Relaxed crystal structures

C3AsN3F8 (C2/c), relaxed in HSE06+D3:
{"group": "C2/c", "cell": {"a": 12.934, "b": 10.174, "c": 13.56, "beta": 115.05}, "sites": [["C", "8f", 0.1864, 0.1024, 0.3796], ["C", "8f", 0.1998, 0.4965, 0.4698], ["C", "8f", 0.2141, 0.4338, 0.1324], ["As", "8f", 0.0381, 0.2728, 0.945], ["N", "8f", 0.1643, 0.4171, 0.0239], ["N", "8f", 0.2121, 0.0245, 0.3159], ["N", "8f", 0.226, 0.0966, 0.4862], ["F", "8f", 0.0207, 0.3212, 0.4684], ["F", "8f", 0.0361, 0.3968, 0.6419], ["F", "8f", 0.0633, 0.1582, 0.6182], ["F", "8f", 0.1112, 0.2406, 0.8675], ["F", "8f", 0.114, 0.1946, 0.3319], ["F", "8f", 0.1265, 0.1654, 0.0414], ["F", "8f", 0.1561, 0.4934, 0.866], ["F", "8f", 0.186, 0.3532, 0.1894]]}

CuC12As4N12F31 (P1), relaxed in HSE06+D3:
{"group": "P1", "cell": {"a": 8.774, "b": 8.321, "c": 12.783, "alpha": 77.47, "beta": 108.8, "gamma": 92.7}, "sites": [["Cu", "1a", 1.1738, -0.0856, 0.605], ["C", "1a", 0.8781, 0.2464, 0.1286], ["C", "1a", 0.6716, 0.2914, 0.9727], ["C", "1a", 0.6368, 0.1909, 0.1412], ["As", "1a", 0.3134, 0.2542, 0.9496], ["N", "1a", 0.5662, 0.2419, 0.029], ["N", "1a", 0.7905, 0.1903, 0.1945], ["N", "1a", 0.8268, 0.2967, 0.0178], ["F", "1a", 0.3067, 0.3445, 0.0564], ["F", "1a", 0.3434, 0.4453, 0.8752], ["F", "1a", 0.3519, 0.161, 0.8526], ["F", "1a", 0.0308, 0.2522, 0.1775], ["F", "1a", 0.3108, 0.0616, 0.0321], ["F", "1a", 0.6129, 0.3373, 0.8649], ["F", "1a", 0.5441, 0.1393, 0.2002], ["C", "1a", 0.1677, 0.8221, 0.3937], ["C", "1a", 0.3326, 0.6592, 0.5449], ["C", "1a", 0.2997, 0.6191, 0.3758], ["As", "1a", 0.1135, 0.1958, 0.5468], ["N", "1a", 0.3741, 0.5718, 0.485], ["N", "1a", 0.1974, 0.7438, 0.3242], ["N", "1a", 0.229, 0.7866, 0.5061], ["F", "1a", 0.2571, 0.2458, 0.4684], ["F", "1a", 0.1929, 0.3543, 0.6133], ["F", "1a", -0.0414, 0.1856, 0.6174], ["F", "1a", 0.112, 0.264, 0.8855], ["F", "1a", 0.0698, -0.0522, 0.3502], ["F", "1a", -0.0296, 0.3018, 0.4272], ["F", "1a", 0.3998, 0.6213, 0.6535], ["F", "1a", 0.3329, 0.5348, 0.3116], ["C", "1a", 0.1297, 0.7944, 0.8343], ["C", "1a", 0.3241, 0.7371, -0.0026], ["C", "1a", 0.3835, 0.8265, 0.8373], ["As", "1a", 0.6975, 0.7543, 0.0419], ["N", "1a", 0.4396, 0.7771, 0.949], ["N", "1a", 0.231, 0.8348, 0.7749], ["N", "1a", 0.1697, 0.7445, 0.9441], ["F", "1a", 0.7081, 0.6691, 0.934], ["F", "1a", 0.6504, 0.5645, 0.1069], ["F", "1a", 0.896, 0.7343, 0.1134], ["F", "1a", 0.649, 0.843, 0.1361], ["F", "1a", 0.9795, 0.8075, 0.7777], ["F", "1a", 0.7078, 0.9476, 0.9634], ["F", "1a", 0.3703, 0.6884, 0.1048], ["F", "1a", 0.4852, 0.8711, 0.7845], ["C", "1a", 0.5886, 0.1579, 0.533], ["C", "1a", 0.6592, 0.3755, 0.4297], ["C", "1a", 0.7128, 0.3524, 0.6166], ["As", "1a", 0.7985, 0.6869, 0.5049], ["N", "1a", 0.7195, 0.4473, 0.5185], ["N", "1a", 0.6438, 0.211, 0.6275], ["N", "1a", 0.595, 0.2316, 0.4327], ["F", "1a", 0.6966, 0.7087, 0.5955], ["F", "1a", 0.6257, 0.742, 0.3926], ["F", "1a", 0.8632, 0.8857, 0.496], ["F", "1a", 0.895, 0.6487, 0.4154], ["F", "1a", 0.5236, 1.0151, 0.54], ["F", "1a", 0.9665, 0.6145, 0.6179], ["F", "1a", 0.6627, 0.4581, 0.3334], ["F", "1a", 0.7773, 0.4085, 0.7061]]}

CuC12As4N12F31 (P1), relaxed in HSE06+D3:
{"group": "P1", "cell": {"a": 8.324, "b": 8.29, "c": 13.84, "alpha": 69.71, "beta": 113.47, "gamma": 105.27}, "sites": [["Cu", "1a", 0.5561, 0.3301, 0.8083], ["C", "1a", 0.8954, 0.2908, 0.1133], ["C", "1a", 0.6575, 0.2968, 0.9595], ["C", "1a", 0.6365, 0.2191, 0.1332], ["As", "1a", 0.2906, 0.2185, 0.9571], ["N", "1a", 0.5544, 0.2458, 0.0252], ["N", "1a", 0.8067, 0.2405, 0.1817], ["N", "1a", 0.8331, 0.3187, 0.0071], ["F", "1a", 0.2868, 0.3333, 0.0386], ["F", "1a", 0.3148, 0.414, 0.8592], ["F", "1a", 0.0662, 0.1966, 0.8964], ["F", "1a", 0.307, 0.1087, 0.8749], ["F", "1a", 0.0667, 0.3143, 0.1592], ["F", "1a", 0.279, 0.0236, 0.0549], ["F", "1a", 0.5406, 0.1674, 0.1952], ["C", "1a", 0.2881, 0.9155, 0.3705], ["C", "1a", 0.3162, 0.7082, 0.5244], ["C", "1a", 0.2307, 0.6453, 0.3633], ["As", "1a", 0.2518, 0.3195, 0.5515], ["N", "1a", 0.2684, 0.5829, 0.4729], ["N", "1a", 0.2407, 0.8083, 0.3096], ["N", "1a", 0.3264, 0.8739, 0.4774], ["F", "1a", 0.3669, 0.308, 0.4762], ["F", "1a", 0.4634, 0.375, 0.6478], ["F", "1a", 0.2522, 0.1072, 0.6217], ["F", "1a", 0.1536, 0.3598, 0.6266], ["F", "1a", 0.2983, 0.0786, 0.3208], ["F", "1a", 0.0527, 0.2896, 0.4528], ["F", "1a", 0.3564, 0.6588, 0.6288], ["F", "1a", 0.1815, 0.533, 0.3092], ["C", "1a", 0.0521, 0.7005, 0.8841], ["C", "1a", 0.2838, 0.6883, 0.0337], ["C", "1a", 0.3157, 0.7622, 0.8696], ["As", "1a", 0.6775, 0.761, 0.0549], ["N", "1a", 0.3967, 0.7348, 0.9781], ["N", "1a", 0.1455, 0.7467, 0.8187], ["N", "1a", 0.1121, 0.6704, 0.991], ["F", "1a", 0.6737, 0.6463, 0.972], ["F", "1a", 0.6386, 0.5678, 0.1474], ["F", "1a", 0.9, 0.7805, 0.1173], ["F", "1a", 0.6482, 0.8726, 0.1292], ["F", "1a", 0.8824, 0.6841, 0.8372], ["F", "1a", 0.6828, 0.95, 0.953], ["F", "1a", 0.3517, 0.6583, 0.138], ["F", "1a", 0.4151, 0.8086, 0.8107], ["C", "1a", 0.7178, 0.0891, 0.6138], ["C", "1a", 0.7112, 0.3062, 0.4667], ["C", "1a", 0.8018, 0.3539, 0.6319], ["As", "1a", 0.787, 0.6977, 0.4495], ["N", "1a", 0.7689, 0.4245, 0.5239], ["N", "1a", 0.7762, 0.1889, 0.6803], ["N", "1a", 0.6853, 0.1384, 0.5075], ["F", "1a", 0.6813, 0.6995, 0.5338], ["F", "1a", 0.5833, 0.6486, 0.3576], ["F", "1a", 0.7997, 0.9142, 0.3908], ["F", "1a", 0.8905, 0.663, 0.3746], ["F", "1a", 0.689, 0.9245, 0.6581], ["F", "1a", 0.9876, 0.7124, 0.5517], ["F", "1a", 0.6779, 0.3641, 0.3633], ["F", "1a", 0.8614, 0.4588, 0.6921]]}

(C3AsN3F8)3(C3AsN3IF7) (P1), relaxed in HSE06+D3:
{"group": "P1", "cell": {"a": 8.331, "b": 8.205, "c": 13.751, "alpha": 74.19, "beta": 105.48, "gamma": 103.45}, "sites": [["I", "1a", 1.0504, 0.1514, 0.858], ["C", "1a", 0.9296, 0.2741, 0.1361], ["C", "1a", 0.7417, 0.2902, 0.9895], ["C", "1a", 0.6611, 0.2051, 0.141], ["As", "1a", 0.3506, 0.2005, 0.9546], ["N", "1a", 0.6121, 0.2368, 0.0374], ["N", "1a", 0.8167, 0.222, 0.1938], ["N", "1a", 0.9013, 0.31, 0.0346], ["F", "1a", 0.3216, 0.3079, 0.0397], ["F", "1a", 0.412, 0.3997, 0.8774], ["F", "1a", 0.4276, 0.1005, 0.8845], ["F", "1a", 0.0863, 0.2922, 0.1846], ["F", "1a", 0.3369, 0.0093, 0.0478], ["F", "1a", 0.7058, 0.3255, 0.8902], ["F", "1a", 0.5443, 0.1543, 0.1925], ["C", "1a", 0.2783, 0.9237, 0.3766], ["C", "1a", 0.2712, 0.7236, 0.5192], ["C", "1a", 0.2107, 0.6544, 0.3645], ["As", "1a", 0.1966, 0.3322, 0.5419], ["N", "1a", 0.2282, 0.597, 0.4674], ["N", "1a", 0.2347, 0.8148, 0.3157], ["N", "1a", 0.2969, 0.8874, 0.4778], ["F", "1a", 0.3181, 0.3117, 0.464], ["F", "1a", 0.3791, 0.3866, 0.6288], ["F", "1a", 0.1713, 0.1215, 0.6022], ["F", "1a", 0.0786, 0.385, 0.6103], ["F", "1a", 0.306, 0.0844, 0.3319], ["F", "1a", 0.0182, 0.3069, 0.4464], ["F", "1a", 0.2896, 0.6788, 0.6177], ["F", "1a", 0.1672, 0.5407, 0.3101], ["C", "1a", 0.1305, 0.6828, 0.8941], ["C", "1a", 0.3213, 0.6677, 0.0397], ["C", "1a", 0.3982, 0.7456, 0.8866], ["As", "1a", 0.7074, 0.7436, 0.0682], ["N", "1a", 0.4495, 0.7155, 0.9902], ["N", "1a", 0.2419, 0.7305, 0.8352], ["N", "1a", 0.1614, 0.6506, 0.9957], ["F", "1a", 0.7349, 0.6377, 0.9835], ["F", "1a", 0.6517, 0.5481, 0.1474], ["F", "1a", 0.9138, 0.7653, 0.13], ["F", "1a", 0.6527, 0.8473, 0.144], ["F", "1a", 0.9736, 0.6655, 0.8466], ["F", "1a", 0.7331, 0.9354, 0.9796], ["F", "1a", 0.3606, 0.6354, 0.1387], ["F", "1a", 0.5134, 0.7933, 0.8339], ["C", "1a", 0.6753, 0.1071, 0.605], ["C", "1a", 0.6708, 0.3065, 0.4614], ["C", "1a", 0.731, 0.3777, 0.6153], ["As", "1a", 0.7395, 0.6993, 0.4366], ["N", "1a", 0.711, 0.4337, 0.5124], ["N", "1a", 0.7144, 0.2172, 0.6651], ["N", "1a", 0.6519, 0.1427, 0.5037], ["F", "1a", 0.6204, 0.7178, 0.5165], ["F", "1a", 0.5553, 0.6411, 0.3523], ["F", "1a", 0.7607, 0.9098, 0.3766], ["F", "1a", 0.8554, 0.6489, 0.3662], ["F", "1a", 0.6592, 0.9467, 0.6512], ["F", "1a", 0.9195, 0.7253, 0.5309], ["F", "1a", 0.6484, 0.3505, 0.3627], ["F", "1a", 0.7708, 0.4916, 0.6694]]}

(C3AsN3F8)3(C3AsN3IF7) (P1), relaxed in HSE06+D3:
{"group": "P1", "cell": {"a": 8.241, "b": 8.115, "c": 13.951, "alpha": 79.95, "beta": 108, "gamma": 101.7}, "sites": [["I", "1a", 0.2659, -0.0001, 0.2896], ["C", "1a", 0.9234, 0.3426, 0.1008], ["C", "1a", 0.7083, 0.3273, 0.9615], ["C", "1a", 0.6594, 0.2873, 0.1143], ["As", "1a", 0.3203, 0.2587, 0.9413], ["N", "1a", 0.59, 0.2937, 0.0133], ["N", "1a", 0.8237, 0.3102, 0.1615], ["N", "1a", 0.875, 0.3527, 0.0013], ["F", "1a", 0.3096, 0.3906, 0.0224], ["F", "1a", 0.3647, 0.434, 0.8597], ["F", "1a", 0.1051, 0.231, 0.8834], ["F", "1a", 0.3621, 0.1294, 0.87], ["F", "1a", 0.3053, 0.0885, 0.0325], ["F", "1a", 0.652, 0.3358, 0.8648], ["F", "1a", 0.5543, 0.2555, 0.1687], ["C", "1a", 0.2515, 0.7731, 0.3809], ["C", "1a", 0.2758, 0.6286, 0.5336], ["C", "1a", 0.2058, 0.4928, 0.3959], ["As", "1a", 0.2482, 0.2429, 0.5891], ["N", "1a", 0.2387, 0.4783, 0.4972], ["N", "1a", 0.2109, 0.6337, 0.3356], ["N", "1a", 0.2836, 0.7763, 0.4798], ["F", "1a", 0.3661, 0.1997, 0.5165], ["F", "1a", 0.436, 0.341, 0.6651], ["F", "1a", 0.2573, 0.0527, 0.6616], ["F", "1a", 0.1292, 0.3114, 0.6517], ["F", "1a", 0.0878, 0.3664, 0.144], ["F", "1a", 0.0587, 0.1705, 0.5025], ["F", "1a", 0.3066, 0.6248, 0.6298], ["F", "1a", 0.1655, 0.3543, 0.3555], ["C", "1a", 0.0857, 0.7192, 0.8844], ["C", "1a", 0.294, 0.7357, 0.0269], ["C", "1a", 0.3533, 0.7779, 0.8767], ["As", "1a", 0.6839, 0.803, 0.055], ["N", "1a", 0.4169, 0.7707, 0.9783], ["N", "1a", 0.1904, 0.7525, 0.8267], ["N", "1a", 0.1283, 0.7101, 0.984], ["F", "1a", 0.6995, 0.6727, 0.9744], ["F", "1a", 0.635, 0.6266, 0.1348], ["F", "1a", 0.898, 0.8279, 0.1161], ["F", "1a", 0.6395, 0.9305, 0.1267], ["F", "1a", 0.9226, 0.6924, 0.8381], ["F", "1a", 0.7045, 0.9755, 0.9663], ["F", "1a", 0.3449, 0.7256, 0.1239], ["F", "1a", 0.4631, 0.8122, 0.8254], ["C", "1a", 0.7071, 0.0246, 0.6274], ["C", "1a", 0.71, 0.1836, 0.4838], ["C", "1a", 0.7676, 0.3003, 0.6276], ["As", "1a", 0.7369, 0.5717, 0.4406], ["N", "1a", 0.7449, 0.3272, 0.5269], ["N", "1a", 0.75, 0.1529, 0.6811], ["N", "1a", 0.6886, 0.0306, 0.53], ["F", "1a", 0.6164, 0.6037, 0.5147], ["F", "1a", 0.5513, 0.4749, 0.3615], ["F", "1a", 0.7263, 0.7646, 0.3717], ["F", "1a", 0.8588, 0.5116, 0.3767], ["F", "1a", 0.6815, 0.8757, 0.6762], ["F", "1a", 0.9234, 0.6381, 0.5306], ["F", "1a", 0.6962, 0.1994, 0.3888], ["F", "1a", 0.8104, 0.4315, 0.6749]]}

(C3AsN3F8)3(C3AsN3IF7) (P1), relaxed in HSE06+D3:
{"group": "P1", "cell": {"a": 8.203, "b": 8.692, "c": 13.551, "alpha": 70.96, "beta": 109.55, "gamma": 101.98}, "sites": [["I", "1a", 0.2029, 1.0167, 0.0587], ["C", "1a", 0.9404, 0.2833, 0.1331], ["C", "1a", 0.7309, 0.2779, 0.9825], ["C", "1a", 0.6712, 0.2245, 0.1399], ["As", "1a", 0.3181, 0.27, 0.9348], ["N", "1a", 0.6072, 0.2421, 0.033], ["N", "1a", 0.8351, 0.2423, 0.1945], ["N", "1a", 0.8981, 0.3007, 0.0279], ["F", "1a", 0.3351, 0.3823, 0.0246], ["F", "1a", 0.4204, 0.441, 0.8631], ["F", "1a", 0.1187, 0.3258, 0.852], ["F", "1a", 0.3474, 0.1572, 0.8587], ["F", "1a", 0.1044, 0.3087, 0.1819], ["F", "1a", 0.6805, 0.2919, 0.8799], ["F", "1a", 0.5601, 0.186, 0.1947], ["C", "1a", 0.2756, 0.8913, 0.396], ["C", "1a", 0.3014, 0.6793, 0.5404], ["C", "1a", 0.21, 0.6453, 0.3723], ["As", "1a", 0.2275, 0.314, 0.5481], ["N", "1a", 0.2478, 0.5728, 0.4799], ["N", "1a", 0.2217, 0.8025, 0.3266], ["N", "1a", 0.3174, 0.8381, 0.5029], ["F", "1a", 0.3304, 0.3109, 0.4573], ["F", "1a", 0.4279, 0.3479, 0.6369], ["F", "1a", 0.2123, 0.1084, 0.603], ["F", "1a", 0.1265, 0.3475, 0.6303], ["F", "1a", 0.2884, 0.0479, 0.3542], ["F", "1a", 0.0304, 0.3101, 0.4506], ["F", "1a", 0.3409, 0.6188, 0.644], ["F", "1a", 0.1585, 0.5517, 0.3093], ["C", "1a", 0.0914, 0.6998, 0.8661], ["C", "1a", 0.2967, 0.6736, 0.0217], ["C", "1a", 0.3618, 0.7809, 0.8629], ["As", "1a", 0.6903, 0.7534, 0.0593], ["N", "1a", 0.4223, 0.7376, 0.9722], ["N", "1a", 0.1993, 0.7647, 0.8064], ["N", "1a", 0.1309, 0.6532, 0.9731], ["F", "1a", 0.7177, 0.6672, 0.9695], ["F", "1a", 0.6459, 0.561, 0.1393], ["F", "1a", 0.9053, 0.7642, 0.13], ["F", "1a", 0.6341, 0.8399, 0.1386], ["F", "1a", 0.9287, 0.6808, 0.8139], ["F", "1a", 0.7092, 0.9444, 0.9704], ["F", "1a", 0.3444, 0.6297, 0.1262], ["F", "1a", 0.4743, 0.8432, 0.81], ["C", "1a", 0.7173, 0.0966, 0.6135], ["C", "1a", 0.683, 0.3021, 0.4649], ["C", "1a", 0.7729, 0.3461, 0.6303], ["As", "1a", 0.7521, 0.6699, 0.4476], ["N", "1a", 0.7336, 0.4132, 0.5218], ["N", "1a", 0.7671, 0.1901, 0.6798], ["N", "1a", 0.6728, 0.1439, 0.5063], ["F", "1a", 0.6491, 0.6809, 0.5363], ["F", "1a", 0.5517, 0.6327, 0.3597], ["F", "1a", 0.7671, 0.8746, 0.3882], ["F", "1a", 0.8534, 0.6307, 0.3676], ["F", "1a", 0.7112, 0.9408, 0.6588], ["F", "1a", 0.9496, 0.6784, 0.5446], ["F", "1a", 0.6404, 0.3572, 0.3608], ["F", "1a", 0.8191, 0.445, 0.6894]]}

C12As4N12BrF31 (P1), relaxed in HSE06+D3:
{"group": "P1", "cell": {"a": 8.175, "b": 8.521, "c": 13.561, "alpha": 70.58, "beta": 109.21, "gamma": 102.77}, "sites": [["Br", "1a", 0.2176, 0.0231, 0.0582], ["C", "1a", 0.928, 0.2813, 0.1282], ["C", "1a", 0.7173, 0.2812, 0.9781], ["C", "1a", 0.6576, 0.2267, 0.1366], ["As", "1a", 0.3114, 0.262, 0.9377], ["N", "1a", 0.5931, 0.246, 0.0295], ["N", "1a", 0.8222, 0.2422, 0.1901], ["N", "1a", 0.8851, 0.3004, 0.023], ["F", "1a", 0.3221, 0.3802, 0.0228], ["F", "1a", 0.4029, 0.4398, 0.8589], ["F", "1a", 0.1068, 0.3021, 0.8582], ["F", "1a", 0.3428, 0.144, 0.865], ["F", "1a", 0.0928, 0.3031, 0.1765], ["F", "1a", 0.6664, 0.2986, 0.8754], ["F", "1a", 0.5466, 0.1896, 0.1919], ["C", "1a", 0.2846, 0.9025, 0.3886], ["C", "1a", 0.3045, 0.6902, 0.5359], ["C", "1a", 0.2161, 0.6478, 0.3703], ["As", "1a", 0.2303, 0.3143, 0.5513], ["N", "1a", 0.2515, 0.5777, 0.4783], ["N", "1a", 0.231, 0.808, 0.3219], ["N", "1a", 0.3226, 0.8524, 0.4954], ["F", "1a", 0.3355, 0.3075, 0.4622], ["F", "1a", 0.4303, 0.3536, 0.639], ["F", "1a", 0.2143, 0.1045, 0.61], ["F", "1a", 0.1273, 0.3512, 0.6316], ["F", "1a", 0.3013, 0.0623, 0.3441], ["F", "1a", 0.0335, 0.305, 0.4546], ["F", "1a", 0.3412, 0.6323, 0.6395], ["F", "1a", 0.1638, 0.5484, 0.3101], ["C", "1a", 0.0871, 0.7024, 0.8713], ["C", "1a", 0.2941, 0.6828, 0.0248], ["C", "1a", 0.3584, 0.7821, 0.8648], ["As", "1a", 0.69, 0.7583, 0.0581], ["N", "1a", 0.4199, 0.7434, 0.9737], ["N", "1a", 0.195, 0.7639, 0.8101], ["N", "1a", 0.1274, 0.6611, 0.9781], ["F", "1a", 0.7102, 0.6616, 0.9708], ["F", "1a", 0.6398, 0.5648, 0.1416], ["F", "1a", 0.9054, 0.7683, 0.1264], ["F", "1a", 0.639, 0.8548, 0.135], ["F", "1a", 0.9236, 0.6809, 0.8209], ["F", "1a", 0.7124, 0.9501, 0.9653], ["F", "1a", 0.3427, 0.6429, 0.1291], ["F", "1a", 0.471, 0.8416, 0.8103], ["C", "1a", 0.7155, 0.0925, 0.6164], ["C", "1a", 0.6884, 0.3011, 0.4669], ["C", "1a", 0.7749, 0.349, 0.6308], ["As", "1a", 0.7587, 0.6782, 0.4462], ["N", "1a", 0.7388, 0.4161, 0.5224], ["N", "1a", 0.7651, 0.1895, 0.6814], ["N", "1a", 0.6752, 0.1394, 0.5095], ["F", "1a", 0.6533, 0.6894, 0.534], ["F", "1a", 0.5587, 0.6368, 0.359], ["F", "1a", 0.7742, 0.8875, 0.385], ["F", "1a", 0.8622, 0.6385, 0.3672], ["F", "1a", 0.7053, 0.9331, 0.6629], ["F", "1a", 0.9556, 0.6903, 0.5427], ["F", "1a", 0.6494, 0.356, 0.363], ["F", "1a", 0.8224, 0.4515, 0.6888]]}

(C3AsN3F8)3(C3AsN3IF7) (P1), relaxed in rev-vdW-DF2:
{"group": "P1", "cell": {"a": 8.119, "b": 8.279, "c": 14.79, "alpha": 69.67, "beta": 112.63, "gamma": 106.13}, "sites": [["I", "1a", 0.4805, 0.1125, 0.1977], ["C", "1a", 0.938, 0.2965, 0.1094], ["C", "1a", 0.7241, 0.2902, 0.9633], ["C", "1a", 0.651, 0.2142, 0.1098], ["As", "1a", 0.3158, 0.2491, 0.9088], ["N", "1a", 0.5907, 0.2435, 0.0058], ["N", "1a", 0.8253, 0.2432, 0.1626], ["N", "1a", 0.8985, 0.3168, 0.0109], ["F", "1a", 0.3016, 0.3622, -0.0142], ["F", "1a", 0.4005, 0.4484, 0.8366], ["F", "1a", 0.0949, 0.2602, 0.832], ["F", "1a", 0.3545, 0.134, 0.8416], ["F", "1a", 0.1111, 0.3323, 0.1604], ["F", "1a", 0.2567, 0.0478, -0.0101], ["F", "1a", 0.6753, 0.312, 0.8654], ["C", "1a", 0.2571, 0.9182, 0.3994], ["C", "1a", 0.2865, 0.6988, 0.5383], ["C", "1a", 0.2054, 0.6515, 0.3835], ["As", "1a", 0.2096, 0.3024, 0.555], ["N", "1a", 0.2387, 0.5799, 0.4849], ["N", "1a", 0.2149, 0.8193, 0.3372], ["N", "1a", 0.2959, 0.8685, 0.4993], ["F", "1a", 0.3266, 0.2964, 0.4788], ["F", "1a", 0.4177, 0.3504, 0.6448], ["F", "1a", 0.1869, 0.0814, 0.6114], ["F", "1a", 0.0965, 0.3414, 0.6228], ["F", "1a", 0.263, 0.0869, 0.3554], ["F", "1a", 0.0063, 0.2894, 0.4558], ["F", "1a", 0.328, 0.6397, 0.6365], ["F", "1a", 0.1598, 0.545, 0.3275], ["C", "1a", 0.0935, 0.7021, 0.8777], ["C", "1a", 0.3195, 0.7024, 0.0209], ["C", "1a", 0.3721, 0.7739, 0.871], ["As", "1a", 0.7322, 0.7612, 0.0534], ["N", "1a", 0.445, 0.7494, 0.9731], ["N", "1a", 0.1988, 0.751, 0.8199], ["N", "1a", 0.1437, 0.6771, 0.9774], ["F", "1a", 0.7267, 0.6389, 0.9764], ["F", "1a", 0.6701, 0.5671, 0.1382], ["F", "1a", 0.9602, 0.7676, 0.1173], ["F", "1a", 0.7043, 0.8817, 0.1215], ["F", "1a", 0.9185, 0.6763, 0.8304], ["F", "1a", 0.7598, 0.9543, 0.9593], ["F", "1a", 0.3796, 0.6804, 0.1191], ["F", "1a", 0.4848, 0.8252, 0.8193], ["C", "1a", 0.6907, 0.0828, 0.6226], ["C", "1a", 0.6728, 0.3013, 0.4832], ["C", "1a", 0.7555, 0.3513, 0.6373], ["As", "1a", 0.7614, 0.6969, 0.4671], ["N", "1a", 0.7246, 0.4218, 0.5358], ["N", "1a", 0.7386, 0.184, 0.6839], ["N", "1a", 0.6558, 0.1316, 0.5225], ["F", "1a", 0.6439, 0.7097, 0.5412], ["F", "1a", 0.5531, 0.6594, 0.3742], ["F", "1a", 0.7972, 0.9187, 0.4137], ["F", "1a", 0.8709, 0.6548, 0.3981], ["F", "1a", 0.6753, 0.9141, 0.6663], ["F", "1a", 0.9642, 0.7027, 0.5674], ["F", "1a", 0.635, 0.36, 0.3848], ["F", "1a", 0.8058, 0.4598, 0.6925]]}

C12As4N12BrF31 (P1), relaxed in HSE06+D3:
{"group": "P1", "cell": {"a": 8.24, "b": 8.693, "c": 13.726, "alpha": 69.98, "beta": 111.42, "gamma": 105.73}, "sites": [["Br", "1a", 0.2748, 0.1072, 0.8347], ["C", "1a", 0.9136, 0.2786, 0.1351], ["C", "1a", 0.6929, 0.2981, 0.9843], ["C", "1a", 0.6436, 0.196, 0.1462], ["As", "1a", 0.2844, 0.2364, 0.9594], ["N", "1a", 0.5719, 0.2371, 0.0378], ["N", "1a", 0.8116, 0.2147, 0.1987], ["N", "1a", 0.8635, 0.3206, 0.0283], ["F", "1a", 0.3162, 0.335, 0.0559], ["F", "1a", 0.3524, 0.4282, 0.8782], ["F", "1a", 0.0666, 0.2545, 0.9063], ["F", "1a", 0.0816, 0.3027, 0.183], ["F", "1a", 0.2559, 0.0474, 0.0522], ["F", "1a", 0.6351, 0.3385, 0.8799], ["F", "1a", 0.5364, 0.133, 0.2034], ["C", "1a", 0.293, 0.9174, 0.3828], ["C", "1a", 0.3116, 0.6976, 0.523], ["C", "1a", 0.2227, 0.6724, 0.3528], ["As", "1a", 0.2175, 0.3332, 0.52], ["N", "1a", 0.2558, 0.594, 0.4594], ["N", "1a", 0.2402, 0.8322, 0.3108], ["N", "1a", 0.3315, 0.8587, 0.4891], ["F", "1a", 0.3263, 0.3334, 0.4346], ["F", "1a", 0.4189, 0.361, 0.6162], ["F", "1a", 0.1867, 0.1236, 0.5709], ["F", "1a", 0.1131, 0.3621, 0.5989], ["F", "1a", 0.3086, 0.0764, 0.3446], ["F", "1a", 0.0212, 0.3327, 0.4178], ["F", "1a", 0.3489, 0.6316, 0.6259], ["F", "1a", 0.1697, 0.5811, 0.2874], ["C", "1a", 0.0779, 0.6803, 0.8804], ["C", "1a", 0.3016, 0.6801, 0.0289], ["C", "1a", 0.3466, 0.7399, 0.8673], ["As", "1a", 0.6987, 0.7662, 0.05], ["N", "1a", 0.4205, 0.7229, 0.9744], ["N", "1a", 0.1779, 0.7193, 0.8167], ["N", "1a", 0.1308, 0.6588, 0.9862], ["F", "1a", 0.7118, 0.6545, 0.9722], ["F", "1a", 0.6635, 0.583, 0.1456], ["F", "1a", 0.9195, 0.8015, 0.1102], ["F", "1a", 0.6529, 0.8731, 0.1192], ["F", "1a", 0.9097, 0.6626, 0.8336], ["F", "1a", 0.7, 0.944, 0.9451], ["F", "1a", 0.3625, 0.6586, 0.132], ["F", "1a", 0.4518, 0.783, 0.8095], ["C", "1a", 0.7218, 0.1094, 0.6103], ["C", "1a", 0.6902, 0.3197, 0.4637], ["C", "1a", 0.7789, 0.3604, 0.6297], ["As", "1a", 0.7745, 0.6921, 0.4518], ["N", "1a", 0.7421, 0.4305, 0.5219], ["N", "1a", 0.7702, 0.2022, 0.6775], ["N", "1a", 0.6789, 0.1594, 0.5036], ["F", "1a", 0.6686, 0.6976, 0.5374], ["F", "1a", 0.5717, 0.6555, 0.3593], ["F", "1a", 0.8015, 0.9001, 0.3964], ["F", "1a", 0.8759, 0.6576, 0.3736], ["F", "1a", 0.7156, 0.9518, 0.6542], ["F", "1a", 0.9729, 0.6981, 0.5524], ["F", "1a", 0.6478, 0.377, 0.3601], ["F", "1a", 0.8268, 0.4584, 0.6904]]}
